Relaxed structures from a DFT study of Ta(HN(CH3)2)(N(CH3)2)(NH2) adsorbed on N-terminated ε-TaN(10-11)

They can include metastable forms and reference structures, such as a clean host or a free molecule. Learned potentials proposed many of the starting structures, and made any amorphous part.

A slab (C4H15N51Ta49), relaxed in rev-vdW-DF2 with the first 56 atoms held:
119
Lattice="10.7408 0 0 0 10.4199 0 0 0 27.5" pbc="T T F"
N 3.712 1.023 6
N 9.083 3.628 6
N 3.712 6.233 6
N 9.083 8.838 6
Ta 5.541 0 6.553
Ta 0.17 2.605 6.553
Ta 5.541 5.21 6.553
Ta 0.17 7.815 6.553
Ta 2.224 0 6.961
N 7.594 0.559 6.961
Ta 7.594 2.605 6.961
N 2.224 3.164 6.961
Ta 2.224 5.21 6.961
N 7.594 5.769 6.961
Ta 7.594 7.815 6.961
N 2.224 8.374 6.961
Ta 9.648 0 7.369
Ta 4.277 2.605 7.369
Ta 9.648 5.21 7.369
Ta 4.277 7.815 7.369
N 0.735 1.023 7.922
N 6.106 3.628 7.922
N 0.735 6.233 7.922
N 6.106 8.838 7.922
N 5.292 1.023 8.447
N 10.662 3.628 8.447
N 5.292 6.233 8.447
N 10.662 8.838 8.447
Ta 7.12 0 9
Ta 1.75 2.605 9
Ta 7.12 5.21 9
Ta 1.75 7.815 9
Ta 3.803 0 9.408
N 9.174 0.559 9.408
Ta 9.174 2.605 9.408
N 3.803 3.164 9.408
Ta 3.803 5.21 9.408
N 9.174 5.769 9.408
Ta 9.174 7.815 9.408
N 3.803 8.374 9.408
Ta 0.486 0 9.816
Ta 5.857 2.605 9.816
Ta 0.486 5.21 9.816
Ta 5.857 7.815 9.816
N 2.315 1.023 10.369
N 7.685 3.628 10.369
N 2.315 6.233 10.369
N 7.685 8.838 10.369
N 6.872 1.023 10.894
N 1.501 3.628 10.894
N 6.872 6.233 10.894
N 1.501 8.838 10.894
Ta 8.7 0 11.447
Ta 3.33 2.605 11.447
Ta 8.7 5.21 11.447
Ta 3.33 7.815 11.447
Ta 0.01 7.81 11.845
N 5.391 8.387 11.811
Ta 5.382 0 11.855
N 0.017 0.551 11.861
Ta 0.021 2.591 11.852
N 5.383 3.161 11.87
Ta 5.388 5.204 11.864
N 0.011 5.77 11.854
Ta 2.083 0.013 12.276
Ta 7.437 2.609 12.267
Ta 2.074 5.202 12.26
Ta 7.444 7.802 12.266
N 3.894 1.027 12.819
N 9.271 3.623 12.789
N 3.899 6.232 12.81
N 9.279 8.838 12.8
N 8.417 1.008 13.33
N 3.057 8.825 13.306
N 3.047 3.602 13.365
N 8.393 6.185 13.352
Ta 10.356 0.003 13.945
Ta 4.981 2.594 13.947
Ta 10.324 5.225 13.914
Ta 4.972 7.816 13.855
Ta 6.875 10.406 14.237
N 1.634 0.585 14.326
Ta 1.487 2.597 14.273
N 6.995 3.229 14.32
Ta 6.811 5.242 14.313
N 1.592 5.788 14.257
Ta 1.573 7.792 14.326
N 7 8.391 14.308
Ta 9.092 2.635 14.593
Ta 9.134 7.823 14.607
Ta 3.633 5.228 14.679
Ta 3.695 10.321 14.705
N 5.398 0.939 15.145
N 10.735 3.584 15.162
N 0.03 8.774 15.177
N 5.347 6.291 15.347
Ta 4.024 7.63 16.397
H 6.642 8.17 16.437
H 1.092 6.397 16.712
N 3.113 5.692 16.787
N 3.461 9.705 16.843
H 2.458 9.779 17.058
H 6.082 10.367 17.217
H 1.281 4.743 17.319
H 4.921 4.697 17.339
C 1.737 5.749 17.319
N 6.067 8.244 17.303
H 3.971 10.296 17.509
C 3.913 4.878 17.732
H 6.508 6.209 17.679
H 3.424 3.897 17.871
C 6.326 9.561 17.922
C 6.521 7.164 18.214
H 7.389 9.651 18.203
H 1.748 6.138 18.356
H 7.55 7.362 18.561
H 3.981 5.371 18.725
H 5.715 9.661 18.832
H 5.858 7.118 19.092

A slab (C4H15N51Ta49), relaxed in rev-vdW-DF2 with the first 56 atoms held:
119
Lattice="10.7408 0 0 0 10.4199 0 0 0 27.5" pbc="T T F"
N 3.712 1.023 6
N 9.083 3.628 6
N 3.712 6.233 6
N 9.083 8.838 6
Ta 5.541 0 6.553
Ta 0.17 2.605 6.553
Ta 5.541 5.21 6.553
Ta 0.17 7.815 6.553
Ta 2.224 0 6.961
N 7.594 0.559 6.961
Ta 7.594 2.605 6.961
N 2.224 3.164 6.961
Ta 2.224 5.21 6.961
N 7.594 5.769 6.961
Ta 7.594 7.815 6.961
N 2.224 8.374 6.961
Ta 9.648 0 7.369
Ta 4.277 2.605 7.369
Ta 9.648 5.21 7.369
Ta 4.277 7.815 7.369
N 0.735 1.023 7.922
N 6.106 3.628 7.922
N 0.735 6.233 7.922
N 6.106 8.838 7.922
N 5.292 1.023 8.447
N 10.662 3.628 8.447
N 5.292 6.233 8.447
N 10.662 8.838 8.447
Ta 7.12 0 9
Ta 1.75 2.605 9
Ta 7.12 5.21 9
Ta 1.75 7.815 9
Ta 3.803 0 9.408
N 9.174 0.559 9.408
Ta 9.174 2.605 9.408
N 3.803 3.164 9.408
Ta 3.803 5.21 9.408
N 9.174 5.769 9.408
Ta 9.174 7.815 9.408
N 3.803 8.374 9.408
Ta 0.486 0 9.816
Ta 5.857 2.605 9.816
Ta 0.486 5.21 9.816
Ta 5.857 7.815 9.816
N 2.315 1.023 10.369
N 7.685 3.628 10.369
N 2.315 6.233 10.369
N 7.685 8.838 10.369
N 6.872 1.023 10.894
N 1.501 3.628 10.894
N 6.872 6.233 10.894
N 1.501 8.838 10.894
Ta 8.7 0 11.447
Ta 3.33 2.605 11.447
Ta 8.7 5.21 11.447
Ta 3.33 7.815 11.447
N 0.008 0.547 11.848
Ta 0.008 2.593 11.856
N 5.377 3.164 11.86
Ta 5.39 5.199 11.856
N 0.018 5.751 11.861
Ta 0.027 7.79 11.851
N 5.382 8.369 11.859
Ta 5.396 10.409 11.858
Ta 7.428 2.605 12.291
Ta 2.072 5.215 12.264
Ta 7.439 7.817 12.264
Ta 2.062 10.413 12.257
N 3.899 1.024 12.791
N 9.26 3.627 12.799
N 3.903 6.234 12.787
N 9.281 8.822 12.785
N 8.427 0.988 13.326
N 8.427 6.221 13.312
N 3.047 8.824 13.327
N 3.028 3.607 13.385
Ta 4.913 2.595 13.915
Ta 10.352 5.187 13.936
Ta 4.958 7.822 13.941
Ta 10.347 10.393 13.914
N 1.622 0.533 14.34
Ta 1.478 2.553 14.257
Ta 6.89 5.28 14.277
N 1.618 5.801 14.324
Ta 1.514 7.818 14.278
N 7.022 8.371 14.344
Ta 6.915 10.394 14.306
N 6.972 3.238 14.397
Ta 3.701 0.025 14.588
Ta 3.656 5.295 14.628
Ta 9.093 7.832 14.592
Ta 9.07 2.535 14.677
N 0.039 3.558 15.15
N 5.387 6.202 15.171
N 0.002 8.776 15.178
N 5.345 0.959 15.363
N 4.472 3.642 15.915
Ta 6.675 2.166 16.196
H 3.793 3.124 16.482
H 5.099 4.196 16.526
N 8.698 2.254 16.894
H 9.56 0.332 17.026
H 7.802 4.153 17.337
H 9.56 4.118 17.491
H 5.634 9.72 17.521
C 9.575 1.29 17.56
H 10.618 1.659 17.576
C 8.653 3.511 17.666
H 7.374 9.886 17.86
H 4.111 1.199 18.111
C 6.37 10.132 18.226
N 6.21 1.19 18.279
H 9.26 1.133 18.617
C 4.879 1.547 18.818
H 8.543 3.315 18.752
H 6.92 1.551 18.927
H 4.799 2.637 18.923
H 6.213 9.684 19.223
H 4.697 1.072 19.797

A slab (C4H15N51Ta49), relaxed in rev-vdW-DF2 with the first 56 atoms held:
119
Lattice="10.7408 0 0 0 10.4199 0 0 0 27.5" pbc="T T F"
N 3.712 1.023 6
N 9.083 3.628 6
N 3.712 6.233 6
N 9.083 8.838 6
Ta 5.541 0 6.553
Ta 0.17 2.605 6.553
Ta 5.541 5.21 6.553
Ta 0.17 7.815 6.553
Ta 2.224 0 6.961
N 7.594 0.559 6.961
Ta 7.594 2.605 6.961
N 2.224 3.164 6.961
Ta 2.224 5.21 6.961
N 7.594 5.769 6.961
Ta 7.594 7.815 6.961
N 2.224 8.374 6.961
Ta 9.648 0 7.369
Ta 4.277 2.605 7.369
Ta 9.648 5.21 7.369
Ta 4.277 7.815 7.369
N 0.735 1.023 7.922
N 6.106 3.628 7.922
N 0.735 6.233 7.922
N 6.106 8.838 7.922
N 5.292 1.023 8.447
N 10.662 3.628 8.447
N 5.292 6.233 8.447
N 10.662 8.838 8.447
Ta 7.12 0 9
Ta 1.75 2.605 9
Ta 7.12 5.21 9
Ta 1.75 7.815 9
Ta 3.803 0 9.408
N 9.174 0.559 9.408
Ta 9.174 2.605 9.408
N 3.803 3.164 9.408
Ta 3.803 5.21 9.408
N 9.174 5.769 9.408
Ta 9.174 7.815 9.408
N 3.803 8.374 9.408
Ta 0.486 0 9.816
Ta 5.857 2.605 9.816
Ta 0.486 5.21 9.816
Ta 5.857 7.815 9.816
N 2.315 1.023 10.369
N 7.685 3.628 10.369
N 2.315 6.233 10.369
N 7.685 8.838 10.369
N 6.872 1.023 10.894
N 1.501 3.628 10.894
N 6.872 6.233 10.894
N 1.501 8.838 10.894
Ta 8.7 0 11.447
Ta 3.33 2.605 11.447
Ta 8.7 5.21 11.447
Ta 3.33 7.815 11.447
N 0.022 0.572 11.808
Ta 5.382 10.412 11.839
Ta 0.012 2.604 11.855
N 5.386 3.157 11.86
Ta 5.39 5.197 11.854
N 0.013 5.768 11.869
Ta 0.015 7.812 11.866
N 5.379 8.373 11.855
Ta 7.455 2.619 12.278
Ta 2.065 5.215 12.268
Ta 7.441 7.805 12.262
Ta 2.08 10.407 12.261
N 3.919 1.019 12.794
N 9.266 3.632 12.82
N 3.897 6.228 12.79
N 9.263 8.84 12.8
N 8.418 1.006 13.29
N 3.042 3.607 13.339
N 8.423 6.206 13.371
N 3.016 8.787 13.351
Ta 10.355 0.014 13.853
Ta 4.995 2.601 13.947
Ta 10.365 5.192 13.947
Ta 4.949 7.829 13.916
N 1.651 0.571 14.294
Ta 1.501 2.583 14.256
N 7.004 3.192 14.327
Ta 6.853 5.203 14.267
N 1.626 5.85 14.32
Ta 1.42 7.869 14.324
N 6.956 8.367 14.271
Ta 6.976 10.387 14.373
Ta 3.762 0.015 14.603
Ta 3.715 5.238 14.593
Ta 9.065 2.49 14.708
Ta 8.992 7.859 14.678
N 0.03 3.55 15.149
N 5.396 0.958 15.181
N 5.356 6.18 15.164
N 10.695 8.939 15.338
Ta 9.223 10.272 16.335
N 8.879 1.938 16.837
N 8.582 8.195 16.84
H 6.525 8.743 16.806
H 1.539 0.258 16.87
H 7.898 2.073 17.124
H 10.478 7.341 17.305
H 6.838 7.104 17.412
C 7.221 8.139 17.403
H 9.477 2.495 17.462
H 0.856 1.676 17.716
H 9.086 6.308 17.69
C 9.447 7.353 17.687
C 1.138 0.62 17.83
H 0.238 9.25 18.185
N 10.689 10.235 18.18
H 7.218 8.522 18.444
H 1.918 0.545 18.608
H 9.44 7.709 18.741
C 10.15 0.159 19.507
H 9.779 1.193 19.489
H 9.313 9.91 19.75
H 0.179 0.075 20.295

A slab (C4H15N51Ta49), relaxed in rev-vdW-DF2 with the first 56 atoms held:
119
Lattice="10.7408 0 0 0 10.4199 0 0 0 27.5" pbc="T T F"
N 3.712 1.023 6
N 9.083 3.628 6
N 3.712 6.233 6
N 9.083 8.838 6
Ta 5.541 0 6.553
Ta 0.17 2.605 6.553
Ta 5.541 5.21 6.553
Ta 0.17 7.815 6.553
Ta 2.224 0 6.961
N 7.594 0.559 6.961
Ta 7.594 2.605 6.961
N 2.224 3.164 6.961
Ta 2.224 5.21 6.961
N 7.594 5.769 6.961
Ta 7.594 7.815 6.961
N 2.224 8.374 6.961
Ta 9.648 0 7.369
Ta 4.277 2.605 7.369
Ta 9.648 5.21 7.369
Ta 4.277 7.815 7.369
N 0.735 1.023 7.922
N 6.106 3.628 7.922
N 0.735 6.233 7.922
N 6.106 8.838 7.922
N 5.292 1.023 8.447
N 10.662 3.628 8.447
N 5.292 6.233 8.447
N 10.662 8.838 8.447
Ta 7.12 0 9
Ta 1.75 2.605 9
Ta 7.12 5.21 9
Ta 1.75 7.815 9
Ta 3.803 0 9.408
N 9.174 0.559 9.408
Ta 9.174 2.605 9.408
N 3.803 3.164 9.408
Ta 3.803 5.21 9.408
N 9.174 5.769 9.408
Ta 9.174 7.815 9.408
N 3.803 8.374 9.408
Ta 0.486 0 9.816
Ta 5.857 2.605 9.816
Ta 0.486 5.21 9.816
Ta 5.857 7.815 9.816
N 2.315 1.023 10.369
N 7.685 3.628 10.369
N 2.315 6.233 10.369
N 7.685 8.838 10.369
N 6.872 1.023 10.894
N 1.501 3.628 10.894
N 6.872 6.233 10.894
N 1.501 8.838 10.894
Ta 8.7 0 11.447
Ta 3.33 2.605 11.447
Ta 8.7 5.21 11.447
Ta 3.33 7.815 11.447
Ta 0.012 7.806 11.837
N 5.39 8.386 11.81
N 0.017 0.552 11.861
Ta 0.021 2.592 11.855
N 5.384 3.162 11.868
Ta 5.386 5.206 11.864
N 0.008 5.768 11.855
Ta 5.38 10.418 11.854
Ta 2.089 0.015 12.278
Ta 7.437 2.611 12.267
Ta 2.068 5.201 12.26
Ta 7.447 7.801 12.261
N 3.896 1.026 12.825
N 9.27 3.625 12.792
N 3.894 6.236 12.802
N 9.287 8.833 12.792
N 8.415 1.002 13.338
N 3.05 8.828 13.287
N 3.055 3.603 13.37
N 8.384 6.18 13.352
Ta 10.364 0.001 13.949
Ta 4.995 2.59 13.942
Ta 10.322 5.227 13.921
Ta 4.981 7.824 13.861
N 1.636 0.589 14.336
Ta 1.48 2.598 14.268
N 6.999 3.245 14.319
Ta 6.786 5.264 14.329
N 1.588 5.768 14.268
Ta 1.599 7.791 14.346
N 7.023 8.378 14.297
Ta 6.873 10.392 14.25
Ta 9.087 2.633 14.593
Ta 9.128 7.831 14.6
Ta 3.629 5.248 14.66
Ta 3.683 10.3 14.736
N 5.405 0.941 15.128
N 10.729 3.578 15.169
N 0.021 8.777 15.172
N 5.32 6.327 15.349
Ta 3.829 7.727 16.329
N 3.071 5.695 16.724
H 2.066 5.547 16.863
N 3.565 9.852 16.895
H 6.943 7.429 17.056
H 1.977 8.409 17.173
H 1.438 10.048 17.2
H 5.282 0.567 17.388
H 3.575 5.094 17.385
H 6.451 9.106 17.411
C 2.302 9.445 17.527
C 4.317 0.293 17.827
C 6.552 8.1 17.837
H 3.757 1.227 18.011
H 5.705 5.547 18.121
N 5.225 7.59 18.262
H 2.374 9.447 18.628
H 7.258 8.129 18.686
H 4.466 10.224 18.812
C 5.368 6.26 18.887
H 4.854 8.234 18.968
H 4.401 5.932 19.29
H 6.112 6.279 19.702

A slab (C4H15N51Ta49), relaxed in rev-vdW-DF2 with the first 56 atoms held:
119
Lattice="10.7408 0 0 0 10.4199 0 0 0 27.5" pbc="T T F"
N 3.712 1.023 6
N 9.083 3.628 6
N 3.712 6.233 6
N 9.083 8.838 6
Ta 5.541 0 6.553
Ta 0.17 2.605 6.553
Ta 5.541 5.21 6.553
Ta 0.17 7.815 6.553
Ta 2.224 0 6.961
N 7.594 0.559 6.961
Ta 7.594 2.605 6.961
N 2.224 3.164 6.961
Ta 2.224 5.21 6.961
N 7.594 5.769 6.961
Ta 7.594 7.815 6.961
N 2.224 8.374 6.961
Ta 9.648 0 7.369
Ta 4.277 2.605 7.369
Ta 9.648 5.21 7.369
Ta 4.277 7.815 7.369
N 0.735 1.023 7.922
N 6.106 3.628 7.922
N 0.735 6.233 7.922
N 6.106 8.838 7.922
N 5.292 1.023 8.447
N 10.662 3.628 8.447
N 5.292 6.233 8.447
N 10.662 8.838 8.447
Ta 7.12 0 9
Ta 1.75 2.605 9
Ta 7.12 5.21 9
Ta 1.75 7.815 9
Ta 3.803 0 9.408
N 9.174 0.559 9.408
Ta 9.174 2.605 9.408
N 3.803 3.164 9.408
Ta 3.803 5.21 9.408
N 9.174 5.769 9.408
Ta 9.174 7.815 9.408
N 3.803 8.374 9.408
Ta 0.486 0 9.816
Ta 5.857 2.605 9.816
Ta 0.486 5.21 9.816
Ta 5.857 7.815 9.816
N 2.315 1.023 10.369
N 7.685 3.628 10.369
N 2.315 6.233 10.369
N 7.685 8.838 10.369
N 6.872 1.023 10.894
N 1.501 3.628 10.894
N 6.872 6.233 10.894
N 1.501 8.838 10.894
Ta 8.7 0 11.447
Ta 3.33 2.605 11.447
Ta 8.7 5.21 11.447
Ta 3.33 7.815 11.447
N 0.008 0.548 11.849
Ta 0.007 2.594 11.856
N 5.378 3.165 11.857
Ta 5.39 5.201 11.855
N 0.018 5.75 11.86
Ta 0.028 7.789 11.851
N 5.382 8.369 11.861
Ta 5.396 10.41 11.86
Ta 7.428 2.604 12.288
Ta 2.072 5.212 12.264
Ta 7.44 7.817 12.265
Ta 2.061 10.413 12.258
N 3.899 1.022 12.792
N 9.26 3.626 12.8
N 3.902 6.233 12.792
N 9.283 8.822 12.786
N 8.427 0.987 13.329
N 8.43 6.224 13.309
N 3.046 8.823 13.331
N 3.029 3.602 13.384
Ta 4.919 2.595 13.903
Ta 10.351 5.184 13.936
Ta 4.957 7.823 13.945
Ta 10.348 10.394 13.915
N 1.619 0.538 14.34
Ta 1.478 2.558 14.267
Ta 6.896 5.281 14.267
N 1.621 5.792 14.326
Ta 1.515 7.809 14.277
N 7.022 8.377 14.345
Ta 6.908 10.4 14.302
N 6.974 3.24 14.375
Ta 3.693 0.033 14.594
Ta 3.669 5.281 14.62
Ta 9.095 7.833 14.593
Ta 9.059 2.537 14.681
N 0.029 3.558 15.153
N 5.39 6.196 15.174
N 0.006 8.772 15.175
N 5.345 0.964 15.35
N 4.59 3.596 15.969
Ta 6.625 2.22 16.201
H 3.851 3.153 16.53
H 5.058 4.34 16.512
N 8.642 2.319 16.899
H 9.509 0.405 17.09
H 7.699 4.202 17.317
H 9.461 4.242 17.369
H 5.995 9.652 17.39
C 9.536 1.383 17.587
H 10.578 1.754 17.565
C 8.594 3.606 17.623
H 4.856 1.176 17.938
N 5.861 1.198 18.169
C 6.285 10.199 18.297
H 7.375 10.157 18.414
H 9.238 1.267 18.652
H 8.546 3.453 18.716
H 5.807 9.725 19.173
H 5.666 2.956 19.336
C 6.019 1.921 19.447
H 7.083 1.94 19.719
H 5.458 1.431 20.261
